Relaxed structures from a DFT study of interstitial H at the I2 stacking fault on (0001) in GaN (P63mc)

They can include metastable forms and reference structures, such as a clean host or a free molecule. Learned potentials proposed many of the starting structures, and made any amorphous part.

A guest at one site (Ga120HN120, charge +1), relaxed in r2SCAN:
241
Lattice="9.551 -5.5143 0 0 11.0286 0 -1.5918 -0.9191 25.9299" pbc="T T T"
Ga 0.001 0.001 -0.002
N 4.777 -2.757 1.951
N 7.96 -2.757 1.951
N 0.001 0.001 1.952
N 3.184 0.001 1.951
N 6.368 0.001 1.951
N 1.592 2.757 1.951
N 4.776 2.758 1.951
N 7.96 2.759 1.951
N 0.001 5.515 1.951
N 3.184 5.515 1.951
N 6.369 5.515 1.951
N 1.592 8.273 1.951
Ga 6.368 -3.676 2.585
Ga 1.592 -0.918 2.587
Ga 4.776 -0.918 2.585
Ga 7.96 -0.919 2.585
Ga 0.001 1.838 2.587
Ga 3.184 1.839 2.586
Ga 6.368 1.839 2.585
Ga 1.592 4.596 2.585
Ga 4.777 4.596 2.585
Ga 7.96 4.596 2.587
Ga 0.001 7.354 2.585
Ga 3.184 7.353 2.585
N 6.369 -3.676 4.543
N 1.591 -0.918 4.546
N 4.775 -0.918 4.541
N 7.96 -0.919 4.541
N 0.001 1.838 4.546
N 3.184 1.838 4.543
N 6.369 1.839 4.541
N 1.592 4.595 4.541
N 4.777 4.596 4.541
N 7.961 4.597 4.546
N 0.001 7.354 4.543
N 3.184 7.354 4.541
Ga 4.776 -2.756 5.171
Ga 7.96 -2.756 5.174
Ga 0.001 0.001 5.178
Ga 3.185 0.001 5.174
Ga 6.368 0.001 5.171
Ga 1.593 2.758 5.174
Ga 4.776 2.758 5.171
Ga 7.96 2.758 5.174
Ga 0.001 5.515 5.171
Ga 3.184 5.515 5.171
Ga 6.368 5.515 5.174
Ga 1.593 8.272 5.174
N 4.778 -2.757 7.129
N 7.961 -2.756 7.137
N 0.001 0.001 7.148
N 3.184 -0.001 7.137
N 6.368 0.001 7.128
N 1.591 2.758 7.137
N 4.775 2.757 7.129
N 7.959 2.759 7.137
N 0.001 5.517 7.129
N 3.184 5.515 7.128
N 6.369 5.514 7.137
N 1.593 8.273 7.137
Ga 6.367 -3.675 7.762
Ga 1.598 -0.921 7.761
Ga 4.78 -0.921 7.759
Ga 7.96 -0.914 7.759
Ga 0.001 1.845 7.761
Ga 3.186 1.84 7.762
Ga 6.364 1.837 7.759
Ga 1.592 4.6 7.759
Ga 4.773 4.594 7.759
Ga 7.955 4.593 7.761
Ga 0.001 7.351 7.762
Ga 3.188 7.351 7.759
N 6.368 -3.675 9.721
N 1.591 -0.918 9.748
N 4.778 -0.921 9.717
N 7.961 -0.915 9.717
N 0.001 1.838 9.748
N 3.185 1.839 9.721
N 6.365 1.838 9.717
N 1.591 4.599 9.717
N 4.774 4.593 9.717
N 7.961 4.597 9.748
N 0.001 7.353 9.721
N 3.188 7.353 9.717
Ga 7.948 -2.744 10.35
Ga 0.001 0.001 10.268
Ga 3.201 0.005 10.35
Ga 7.955 2.741 10.35
Ga 1.605 2.77 10.35
Ga 6.351 5.519 10.35
Ga 1.597 8.256 10.35
Ga 4.775 -2.756 10.355
Ga 6.368 0.001 10.35
Ga 4.777 2.759 10.355
Ga 0.001 5.514 10.355
Ga 3.184 5.515 10.35
N 4.774 -2.755 12.312
N 7.949 -2.73 12.304
N 3.213 -0.004 12.304
N 6.368 0.001 12.306
N 7.942 2.735 12.304
N 1.603 2.785 12.304
N 4.779 2.759 12.312
N 0.001 5.512 12.312
N 3.184 5.515 12.306
N 6.34 5.511 12.304
N 1.61 8.25 12.304
N 0.001 0.001 12.473
Ga 7.828 -4.519 12.955
Ga 3.189 -1.84 12.963
Ga 6.35 -1.821 12.963
Ga 4.8 0.927 12.963
Ga 7.954 0.896 12.963
Ga 1.724 0.996 12.955
Ga 0.001 3.682 12.963
Ga 3.202 3.694 12.963
Ga 6.364 3.675 12.963
Ga 1.598 6.41 12.963
Ga 4.753 6.441 12.963
Ga 0.001 9.04 12.955
H 0.001 0.001 13.506
N 7.956 -4.593 14.897
N 3.187 -1.839 14.908
N 6.367 -1.837 14.91
N 1.596 0.922 14.897
N 4.777 0.92 14.91
N 7.96 0.919 14.91
N 0.001 3.68 14.908
N 3.185 3.678 14.91
N 6.366 3.676 14.908
N 1.593 6.433 14.91
N 4.775 6.434 14.91
N 0.001 9.187 14.897
Ga 6.36 -3.671 15.571
Ga 1.603 -0.924 15.562
Ga 4.777 -0.917 15.564
Ga 7.958 -0.918 15.564
Ga 3.193 1.844 15.571
Ga 6.369 1.837 15.564
Ga 0.001 1.851 15.562
Ga 1.594 4.596 15.564
Ga 4.775 4.597 15.564
Ga 7.95 4.59 15.562
Ga 0.001 7.343 15.571
Ga 3.183 7.352 15.564
N 6.368 -3.675 17.509
N 1.592 -0.918 17.501
N 4.776 -0.918 17.507
N 7.96 -0.919 17.507
N 0.001 1.838 17.501
N 3.184 1.839 17.509
N 6.368 1.839 17.507
N 1.592 4.595 17.507
N 4.777 4.596 17.507
N 7.961 4.596 17.501
N 0.001 7.353 17.509
N 3.184 7.353 17.507
Ga 7.96 -4.595 18.155
Ga 3.185 -1.838 18.156
Ga 6.368 -1.836 18.158
Ga 1.592 0.92 18.155
Ga 4.777 0.919 18.158
Ga 7.959 0.919 18.158
Ga 0.001 3.677 18.156
Ga 3.185 3.678 18.158
Ga 6.368 3.677 18.156
Ga 1.593 6.433 18.158
Ga 4.775 6.434 18.158
Ga 0.001 9.192 18.155
N 7.96 -4.595 20.099
N 3.184 -1.837 20.101
N 6.368 -1.837 20.102
N 1.592 0.92 20.099
N 4.776 0.92 20.102
N 7.96 0.92 20.102
N 0.001 3.676 20.101
N 3.185 3.677 20.102
N 6.369 3.677 20.101
N 1.592 6.434 20.102
N 4.776 6.434 20.102
N 0.001 9.192 20.099
Ga 6.368 -3.676 20.747
Ga 1.592 -0.918 20.747
Ga 4.776 -0.918 20.748
Ga 7.96 -0.919 20.748
Ga 0.001 1.839 20.747
Ga 3.184 1.839 20.747
Ga 6.368 1.839 20.748
Ga 1.592 4.596 20.748
Ga 4.776 4.596 20.748
Ga 7.96 4.596 20.747
Ga 0.001 7.353 20.747
Ga 3.184 7.353 20.748
N 6.368 -3.676 22.695
N 1.592 -0.918 22.695
N 4.776 -0.918 22.695
N 7.96 -0.918 22.695
N 0.001 1.839 22.695
N 3.184 1.839 22.695
N 6.368 1.839 22.695
N 1.592 4.596 22.695
N 4.776 4.596 22.695
N 7.96 4.596 22.695
N 0.001 7.354 22.695
N 3.184 7.353 22.695
Ga 7.96 -4.595 23.338
Ga 3.184 -1.837 23.338
Ga 6.368 -1.838 23.337
Ga 1.592 0.92 23.338
Ga 4.776 0.92 23.337
Ga 7.96 0.92 23.337
Ga 0.001 3.677 23.338
Ga 3.184 3.677 23.337
Ga 6.368 3.677 23.338
Ga 1.592 6.434 23.337
Ga 4.776 6.434 23.337
Ga 0.001 9.191 23.338
N 7.96 -4.595 25.288
N 3.184 -1.837 25.289
N 6.368 -1.838 25.288
N 1.592 0.92 25.289
N 4.776 0.92 25.288
N 7.96 0.92 25.288
N 0.001 3.677 25.289
N 3.185 3.677 25.288
N 6.368 3.677 25.289
N 1.592 6.434 25.288
N 4.776 6.434 25.288
N 0 9.191 25.288
Ga 3.184 -3.676 25.927
Ga 6.368 -3.676 25.927
Ga 1.592 -0.918 25.927
Ga 4.776 -0.918 25.926
Ga 0 1.839 25.927
Ga 3.184 1.839 25.927
Ga 6.368 1.839 25.927
Ga -1.591 4.596 25.927
Ga 1.593 4.596 25.926
Ga 4.776 4.596 25.927
Ga 0.001 7.353 25.927

A guest at one site (Ga120HN120, charge +1), relaxed in r2SCAN:
241
Lattice="9.551 -5.5143 0 0 11.0286 0 -1.5918 -0.9191 25.9299" pbc="T T T"
Ga 4.778 -2.756 0.008
Ga 7.961 -2.756 0.008
Ga 0.002 0.001 0.008
Ga 3.186 0.001 0.008
Ga 6.369 0.002 0.008
Ga 1.594 2.758 0.008
Ga 4.778 2.758 0.008
Ga 7.961 2.758 0.008
Ga 0.002 5.516 0.008
Ga 3.186 5.515 0.007
Ga 6.369 5.515 0.008
Ga 1.594 8.273 0.009
N 4.781 -2.757 1.957
N 7.965 -2.757 1.956
N 0.006 0 1.956
N 3.189 0 1.957
N 6.373 0 1.956
N 1.598 2.757 1.957
N 4.781 2.757 1.956
N 7.965 2.757 1.956
N 0.006 5.515 1.956
N 3.189 5.514 1.956
N 6.373 5.514 1.957
N 1.597 8.272 1.957
Ga 6.374 -3.676 2.595
Ga 1.598 -0.919 2.595
Ga 4.782 -0.919 2.595
Ga 7.965 -0.919 2.594
Ga 0.006 1.838 2.595
Ga 3.19 1.838 2.595
Ga 6.373 1.839 2.595
Ga 1.598 4.596 2.595
Ga 4.781 4.595 2.595
Ga 7.965 4.595 2.595
Ga 0.006 7.353 2.595
Ga 3.189 7.352 2.594
N 6.377 -3.678 4.546
N 1.601 -0.92 4.547
N 4.785 -0.92 4.547
N 7.969 -0.92 4.546
N 0.009 1.837 4.547
N 3.193 1.837 4.547
N 6.377 1.838 4.546
N 1.601 4.595 4.547
N 4.785 4.594 4.547
N 7.968 4.594 4.547
N 0.009 7.352 4.547
N 3.193 7.351 4.546
Ga 4.785 -2.76 5.179
Ga 7.969 -2.758 5.181
Ga 0.009 -0.001 5.181
Ga 3.194 -0.001 5.181
Ga 6.379 0 5.179
Ga 1.601 2.757 5.181
Ga 4.786 2.757 5.182
Ga 7.969 2.756 5.182
Ga 0.01 5.514 5.181
Ga 3.194 5.513 5.182
Ga 6.377 5.513 5.181
Ga 1.601 8.27 5.181
N 4.789 -2.763 7.133
N 7.972 -2.758 7.136
N 0.012 -0.002 7.136
N 3.198 -0.003 7.137
N 6.384 0 7.133
N 1.604 2.756 7.137
N 4.789 2.756 7.137
N 7.972 2.755 7.137
N 0.013 5.513 7.136
N 3.197 5.513 7.137
N 6.38 5.512 7.136
N 1.604 8.268 7.136
Ga 6.381 -3.68 7.767
Ga 1.604 -0.923 7.764
Ga 4.795 -0.925 7.757
Ga 7.973 -0.92 7.768
Ga 0.012 1.837 7.766
Ga 3.198 1.838 7.764
Ga 6.38 1.836 7.769
Ga 1.605 4.596 7.766
Ga 4.789 4.594 7.771
Ga 7.971 4.592 7.766
Ga 0.013 7.351 7.769
Ga 3.197 7.351 7.768
N 6.387 -3.682 9.725
N 1.608 -0.922 9.722
N 4.806 -0.931 9.711
N 7.978 -0.921 9.727
N 0.016 1.836 9.726
N 3.201 1.835 9.723
N 6.382 1.835 9.728
N 1.607 4.597 9.725
N 4.791 4.594 9.73
N 7.973 4.591 9.725
N 0.015 7.351 9.728
N 3.199 7.351 9.727
Ga 0.011 -0.006 10.342
Ga 3.218 -0.014 10.319
Ga 1.608 2.76 10.34
Ga 4.796 -2.764 10.351
Ga 7.974 -2.758 10.351
Ga 6.386 -0.003 10.354
Ga 4.791 2.756 10.358
Ga 7.974 2.755 10.356
Ga 0.016 5.514 10.356
Ga 3.199 5.514 10.357
Ga 6.384 5.511 10.357
Ga 1.607 8.269 10.355
N 4.8 -2.768 12.313
N 7.975 -2.756 12.319
N 0.022 0 12.315
N 3.242 -0.029 12.274
N 6.388 -0.003 12.318
N 1.61 2.752 12.314
N 4.791 2.758 12.322
N 7.975 2.759 12.318
N 0.016 5.51 12.322
N 3.196 5.512 12.32
N 6.392 5.514 12.323
N 1.607 8.27 12.319
Ga 1.663 0.891 12.82
Ga 7.979 -4.588 12.94
Ga 3.21 -1.857 12.942
Ga 4.8 0.918 12.947
Ga 7.974 0.922 12.947
Ga 0.013 3.672 12.939
Ga 4.791 6.425 12.947
Ga 6.381 -1.839 12.951
Ga 3.199 3.677 12.951
Ga 6.384 3.676 12.956
Ga 1.605 6.432 12.956
Ga 0.016 9.186 12.952
H 0.688 0.838 14.801
N 1.707 0.772 14.806
N 7.963 -4.58 14.924
N 3.224 -1.881 14.903
N 6.372 -1.835 14.916
N 4.755 0.922 14.911
N 7.945 0.949 14.907
N -0.016 3.733 14.913
N 3.169 3.675 14.914
N 6.374 3.688 14.916
N 1.587 6.436 14.916
N 4.773 6.412 14.907
N 0.005 9.194 14.916
Ga 6.314 -3.673 15.564
Ga 1.642 -1.04 15.576
Ga 4.777 -0.918 15.562
Ga 7.919 -0.851 15.565
Ga 3.187 1.86 15.568
Ga 6.351 1.854 15.559
Ga 1.598 4.614 15.576
Ga 4.776 4.586 15.564
Ga 7.965 4.592 15.579
Ga 3.191 7.325 15.562
Ga -0.006 7.353 15.564
Ga -0.323 2.09 15.744
N 6.36 -3.675 17.512
N 1.591 -0.924 17.508
N 4.771 -0.917 17.51
N 7.953 -0.911 17.513
N 3.164 1.839 17.502
N 6.355 1.842 17.508
N 1.585 4.601 17.52
N 4.768 4.594 17.512
N 7.955 4.6 17.521
N -0.007 7.355 17.512
N 3.18 7.353 17.511
N -0.028 1.863 17.573
Ga 7.923 -4.611 18.203
Ga 3.188 -1.841 18.169
Ga 6.36 -1.833 18.167
Ga 1.589 0.912 18.157
Ga 4.767 0.92 18.158
Ga 7.948 0.932 18.166
Ga -0.003 3.725 18.213
Ga 3.177 3.68 18.166
Ga 6.358 3.675 18.165
Ga 1.588 6.444 18.166
Ga 4.765 6.431 18.167
Ga -0.006 9.189 18.168
N 7.949 -4.594 20.128
N 3.18 -1.835 20.109
N 6.363 -1.835 20.109
N 1.582 0.922 20.098
N 4.767 0.923 20.102
N 7.952 0.924 20.109
N -0.005 3.687 20.134
N 3.178 3.678 20.108
N 6.363 3.679 20.108
N 1.587 6.438 20.109
N 4.771 6.435 20.109
N -0.004 9.193 20.109
Ga 6.356 -3.671 20.767
Ga 1.587 -0.917 20.757
Ga 4.77 -0.914 20.757
Ga 7.948 -0.91 20.769
Ga -0.004 1.841 20.764
Ga 3.177 1.84 20.755
Ga 6.359 1.841 20.757
Ga 1.594 4.604 20.769
Ga 4.772 4.597 20.759
Ga 7.954 4.591 20.766
Ga -0.005 7.355 20.76
Ga 3.179 7.355 20.76
N 6.364 -3.673 22.707
N 1.59 -0.916 22.7
N 4.774 -0.916 22.701
N 7.955 -0.915 22.709
N -0.001 1.84 22.704
N 3.18 1.84 22.699
N 6.364 1.84 22.701
N 1.592 4.599 22.708
N 4.774 4.597 22.702
N 7.957 4.596 22.706
N -0.002 7.354 22.703
N 3.182 7.355 22.703
Ga 3.182 -1.835 23.348
Ga 4.773 0.921 23.348
Ga 0 9.192 23.35
Ga 7.957 -4.594 23.35
Ga 6.364 -1.835 23.353
Ga 1.591 0.921 23.35
Ga 7.957 0.923 23.351
Ga -0.001 3.679 23.35
Ga 3.183 3.677 23.35
Ga 6.365 3.677 23.35
Ga 1.591 6.437 23.351
Ga 4.773 6.435 23.351
N 7.961 -4.594 25.295
N 3.186 -1.837 25.294
N 6.369 -1.837 25.297
N 1.594 0.92 25.295
N 4.777 0.92 25.294
N 7.961 0.921 25.296
N 0.002 3.677 25.295
N 3.186 3.677 25.295
N 6.369 3.677 25.295
N 1.594 6.435 25.296
N 4.777 6.434 25.296
N 0.002 9.192 25.295

A guest at one site (Ga120HN120, charge +1), relaxed in r2SCAN:
241
Lattice="9.551 -5.5143 0 0 11.0286 0 -1.5918 -0.9191 25.9299" pbc="T T T"
Ga 9.55 -5.515 0.002
Ga 4.775 -2.758 0.002
Ga 7.958 -2.758 0.002
Ga 3.183 0 0.002
Ga 6.366 0 0.002
Ga 1.591 2.757 0.002
Ga 4.775 2.757 0.003
Ga 7.958 2.757 0.003
Ga -0.001 5.514 0.002
Ga 3.183 5.514 0.002
Ga 6.367 5.514 0.003
Ga 1.591 8.271 0.002
N 4.777 -2.756 1.952
N 7.961 -2.756 1.952
N 0.002 0.001 1.952
N 3.185 0.001 1.952
N 6.369 0.001 1.952
N 1.594 2.758 1.952
N 4.777 2.758 1.952
N 7.961 2.759 1.952
N 0.002 5.516 1.952
N 3.185 5.515 1.952
N 6.369 5.515 1.952
N 1.593 8.273 1.952
Ga 6.369 -3.675 2.589
Ga 1.594 -0.918 2.59
Ga 4.778 -0.918 2.59
Ga 7.961 -0.918 2.589
Ga 0.002 1.839 2.59
Ga 3.186 1.839 2.59
Ga 6.369 1.84 2.59
Ga 1.594 4.597 2.59
Ga 4.778 4.597 2.59
Ga 7.961 4.597 2.59
Ga 0.002 7.354 2.589
Ga 3.186 7.354 2.589
N 6.372 -3.674 4.542
N 1.596 -0.916 4.543
N 4.78 -0.916 4.543
N 7.964 -0.916 4.542
N 0.004 1.841 4.543
N 3.188 1.841 4.544
N 6.372 1.841 4.542
N 1.596 4.599 4.543
N 4.78 4.598 4.542
N 7.964 4.598 4.543
N 0.004 7.356 4.542
N 3.188 7.356 4.542
Ga 4.781 -2.755 5.175
Ga 7.963 -2.754 5.176
Ga 0.004 0.003 5.176
Ga 3.189 0.003 5.176
Ga 6.373 0.003 5.175
Ga 1.596 2.761 5.176
Ga 4.781 2.761 5.176
Ga 7.964 2.76 5.177
Ga 0.004 5.518 5.175
Ga 3.189 5.518 5.175
Ga 6.372 5.517 5.177
Ga 1.596 8.274 5.176
N 4.784 -2.755 7.13
N 7.966 -2.752 7.133
N 0.006 0.004 7.133
N 3.192 0.003 7.134
N 6.377 0.005 7.131
N 1.598 2.763 7.134
N 4.784 2.762 7.133
N 7.966 2.762 7.133
N 0.006 5.521 7.13
N 3.193 5.52 7.131
N 6.375 5.518 7.133
N 1.599 8.275 7.133
Ga 6.375 -3.672 7.765
Ga 1.598 -0.916 7.76
Ga 4.788 -0.917 7.757
Ga 7.968 -0.914 7.764
Ga 0.006 1.843 7.76
Ga 3.193 1.844 7.758
Ga 6.375 1.842 7.765
Ga 1.599 4.605 7.757
Ga 4.783 4.6 7.765
Ga 7.965 4.599 7.763
Ga 0.007 7.357 7.765
Ga 3.192 7.358 7.764
N 6.378 -3.672 9.724
N 1.601 -0.913 9.722
N 4.795 -0.919 9.715
N 7.971 -0.914 9.722
N 0.009 1.844 9.722
N 3.194 1.844 9.72
N 6.377 1.843 9.724
N 1.601 4.613 9.715
N 4.784 4.602 9.724
N 7.967 4.6 9.724
N 0.009 7.36 9.724
N 3.194 7.361 9.722
Ga 0.004 0.003 10.34
Ga 3.207 -0.003 10.32
Ga 1.601 2.779 10.32
Ga 4.787 -2.754 10.353
Ga 7.967 -2.75 10.351
Ga 6.381 0.005 10.351
Ga 4.787 2.764 10.35
Ga 7.968 2.762 10.354
Ga 0.008 5.523 10.353
Ga 3.194 5.525 10.351
Ga 6.376 5.52 10.354
Ga 1.601 8.275 10.351
N 4.786 -2.752 12.315
N 7.968 -2.749 12.315
N 0.024 0.014 12.322
N 3.22 -0.006 12.293
N 6.382 0.004 12.314
N 1.605 2.792 12.293
N 4.787 2.764 12.315
N 7.971 2.767 12.317
N 0.01 5.521 12.315
N 3.194 5.525 12.314
N 6.382 5.521 12.317
N 1.603 8.276 12.315
Ga 1.657 0.957 12.78
Ga 7.962 -4.58 12.95
Ga 3.193 -1.843 12.949
Ga 4.8 0.926 12.94
Ga 7.969 0.926 12.95
Ga 0 3.688 12.949
Ga 3.202 3.694 12.94
Ga 4.786 6.439 12.95
Ga 0.014 9.186 12.95
Ga 6.375 -1.833 12.953
Ga 6.38 3.684 12.953
Ga 1.6 6.438 12.953
H 0.669 0.387 14.441
N 7.966 -4.59 14.918
N 3.2 -1.856 14.91
N 6.368 -1.841 14.911
N 1.477 0.853 14.883
N 4.753 0.909 14.901
N 7.947 0.925 14.907
N -0.007 3.7 14.91
N 3.163 3.662 14.901
N 6.366 3.676 14.911
N 1.589 6.435 14.911
N 4.775 6.42 14.907
N 0.008 9.194 14.918
Ga 6.355 -3.68 15.56
Ga 1.629 -1.041 15.636
Ga 4.782 -0.931 15.564
Ga 7.943 -0.901 15.562
Ga 6.363 1.841 15.558
Ga -0.087 1.932 15.636
Ga 3.229 1.865 15.563
Ga 1.584 4.607 15.564
Ga 4.776 4.59 15.558
Ga 7.954 4.592 15.572
Ga -0.01 7.344 15.56
Ga 3.19 7.33 15.562
N 6.359 -3.682 17.508
N 1.591 -0.935 17.542
N 4.769 -0.926 17.509
N 7.951 -0.92 17.509
N -0.015 1.845 17.542
N 3.156 1.822 17.482
N 6.352 1.833 17.504
N 1.583 4.593 17.509
N 4.764 4.585 17.504
N 7.953 4.592 17.515
N -0.01 7.348 17.508
N 3.178 7.347 17.509
Ga 7.939 -4.604 18.174
Ga 3.193 -1.854 18.18
Ga 6.363 -1.844 18.16
Ga 1.576 0.91 18.168
Ga 4.767 0.909 18.155
Ga 7.947 0.917 18.159
Ga -0.009 3.693 18.18
Ga 3.17 3.674 18.155
Ga 6.357 3.67 18.158
Ga 1.585 6.433 18.16
Ga 4.768 6.424 18.159
Ga -0.017 9.178 18.174
N 7.951 -4.599 20.111
N 3.181 -1.844 20.115
N 6.362 -1.842 20.104
N 1.585 0.915 20.104
N 4.765 0.917 20.097
N 7.951 0.917 20.102
N -0.007 3.677 20.115
N 3.176 3.668 20.097
N 6.361 3.672 20.101
N 1.586 6.43 20.104
N 4.769 6.428 20.102
N -0.008 9.186 20.112
Ga 6.359 -3.679 20.756
Ga 1.586 -0.924 20.756
Ga 4.772 -0.921 20.755
Ga 7.95 -0.92 20.757
Ga -0.008 1.836 20.756
Ga 3.177 1.834 20.755
Ga 6.359 1.835 20.75
Ga 1.588 4.594 20.755
Ga 4.769 4.59 20.75
Ga 7.951 4.59 20.758
Ga -0.007 7.346 20.756
Ga 3.179 7.345 20.757
N 6.363 -3.678 22.699
N 1.588 -0.921 22.699
N 4.772 -0.92 22.698
N 7.955 -0.92 22.7
N -0.004 1.836 22.699
N 3.179 1.836 22.697
N 6.362 1.836 22.695
N 1.59 4.593 22.698
N 4.771 4.592 22.695
N 7.954 4.593 22.7
N -0.004 7.349 22.699
N 3.18 7.349 22.7
Ga 7.955 -4.597 23.344
Ga 3.181 -1.84 23.343
Ga 6.364 -1.84 23.345
Ga 1.588 0.917 23.345
Ga 4.772 0.918 23.344
Ga 7.954 0.918 23.344
Ga -0.003 3.675 23.343
Ga 3.181 3.674 23.344
Ga 6.363 3.674 23.343
Ga 1.588 6.431 23.345
Ga 4.772 6.43 23.344
Ga -0.004 9.188 23.344
N 7.958 -4.596 25.291
N 3.183 -1.839 25.29
N 6.366 -1.839 25.291
N 1.591 0.919 25.291
N 4.774 0.919 25.29
N 7.958 0.919 25.29
N -0.001 3.676 25.29
N 3.183 3.675 25.29
N 6.366 3.676 25.29
N 1.591 6.433 25.291
N 4.774 6.432 25.29
N -0.001 9.19 25.291
